Relaxed structures: ZrSe2 on Mo0.25W0.75S2

In the stack, the two sheets are strained by up to about 3% to share a cell.

The stack (Mo7S56Se38W21Zr19), relaxed in r2SCAN+rVV10:
141
Lattice="16.6732 0 0 8.3366 14.4395 0 0 0 23.6683" pbc="T T F"
S 3.573 0.689 6.995
S 11.911 0.686 6.993
S 8.931 1.717 6.991
S 17.268 1.721 6.992
S 5.955 2.748 6.991
S 14.291 2.75 6.995
S 2.976 3.781 6.993
S 11.316 3.783 6.991
S 8.336 4.814 6.991
S 16.675 4.812 6.992
S 5.359 5.846 6.992
S 13.693 5.845 6.992
S 10.72 6.876 6.993
S 19.057 6.875 6.994
S 7.739 7.908 6.992
S 16.079 7.909 6.99
S 13.099 8.938 6.995
S 21.438 8.937 6.993
S 10.124 9.971 6.993
S 18.458 9.971 6.991
S 7.146 11 6.994
S 15.483 11 6.991
S 12.503 12.032 6.992
S 20.842 12.035 6.993
S 9.529 13.064 6.99
S 17.865 13.066 6.995
S 14.888 14.097 6.993
S 23.221 14.095 6.991
Mo -0.001 0 8.557
W 8.333 0.005 8.563
W 5.365 1.031 8.563
W 13.694 1.025 8.562
W 2.377 2.068 8.563
Mo 10.72 2.063 8.561
W 7.739 3.087 8.557
W 16.082 3.096 8.563
Mo 4.764 4.124 8.563
W 13.097 4.13 8.563
W 10.129 5.159 8.559
W 18.459 5.152 8.563
W 7.14 6.193 8.56
Mo 15.483 6.187 8.56
W 4.175 7.221 8.563
W 12.502 7.213 8.564
Mo 9.527 8.252 8.563
W 17.861 8.256 8.558
W 6.548 9.277 8.563
W 14.892 9.283 8.559
W 11.906 10.318 8.563
Mo 20.246 10.314 8.562
W 8.939 11.347 8.56
W 17.266 11.341 8.561
Mo 14.291 12.377 8.563
W 22.624 12.379 8.561
W 11.313 13.404 8.561
W 19.657 13.409 8.564
S 3.57 0.69 10.131
S 11.912 0.687 10.136
S 8.935 1.722 10.127
S 17.265 1.719 10.129
S 5.959 2.746 10.129
S 14.291 2.748 10.132
S 2.976 3.781 10.138
S 11.313 3.787 10.129
S 8.334 4.812 10.118
S 16.677 4.813 10.133
S 5.36 5.843 10.133
S 13.696 5.844 10.134
S 10.716 6.876 10.134
S 19.056 6.88 10.128
S 7.738 7.906 10.134
S 16.081 7.909 10.121
S 13.102 8.935 10.132
S 21.437 8.939 10.135
S 10.125 9.974 10.135
S 18.454 9.972 10.126
S 7.15 11.002 10.127
S 15.481 10.997 10.128
S 12.503 12.034 10.134
S 20.842 12.033 10.135
S 9.528 13.066 10.122
S 17.863 13.065 10.134
S 14.889 14.097 10.135
S 23.223 14.091 10.125
Se 8.204 1.181 13.548
Se 1.631 1.944 13.546
Se 11.72 2.7 13.546
Se 5.134 3.466 13.547
Se 15.227 4.223 13.543
Se 18.737 5.74 13.545
Se 12.157 6.503 13.544
Se 5.575 7.265 13.544
Se 9.086 8.782 13.543
Se 19.181 9.541 13.55
Se 12.594 10.304 13.544
Se 22.684 11.063 13.546
Se 16.109 11.826 13.547
Se 19.617 13.343 13.542
Se 13.035 14.102 13.544
Se 14.789 0.427 13.55
Se 8.65 4.984 13.555
Se 15.664 8.024 13.554
Se 9.524 12.579 13.553
Zr 0.31 0.171 15.099
Zr 10.402 0.93 15.1
Zr 3.82 1.691 15.102
Zr 13.912 2.45 15.102
Zr 7.33 3.209 15.102
Zr 17.422 3.97 15.101
Zr 10.84 4.73 15.102
Zr 4.259 5.49 15.101
Zr 14.35 6.249 15.101
Zr 7.769 7.01 15.101
Zr 17.86 7.77 15.1
Zr 11.278 8.529 15.101
Zr 21.371 9.29 15.103
Zr 14.788 10.049 15.101
Zr 8.208 10.809 15.102
Zr 18.299 11.57 15.101
Zr 11.718 12.33 15.102
Zr 21.81 13.089 15.102
Zr 15.228 13.849 15.102
Se 12.595 0.676 16.658
Se 6.014 1.437 16.658
Se 16.107 2.197 16.657
Se 9.525 2.956 16.657
Se 2.943 3.717 16.658
Se 13.035 4.476 16.658
Se 6.452 5.236 16.657
Se 16.545 5.996 16.657
Se 9.963 6.757 16.657
Se 20.054 7.516 16.657
Se 13.472 8.277 16.657
Se 6.892 9.036 16.658
Se 16.983 9.797 16.657
Se 10.402 10.556 16.658
Se 20.493 11.317 16.658
Se 13.911 12.076 16.658
Se 24.003 12.837 16.656
Se 17.423 13.596 16.657
Se 10.841 14.357 16.657
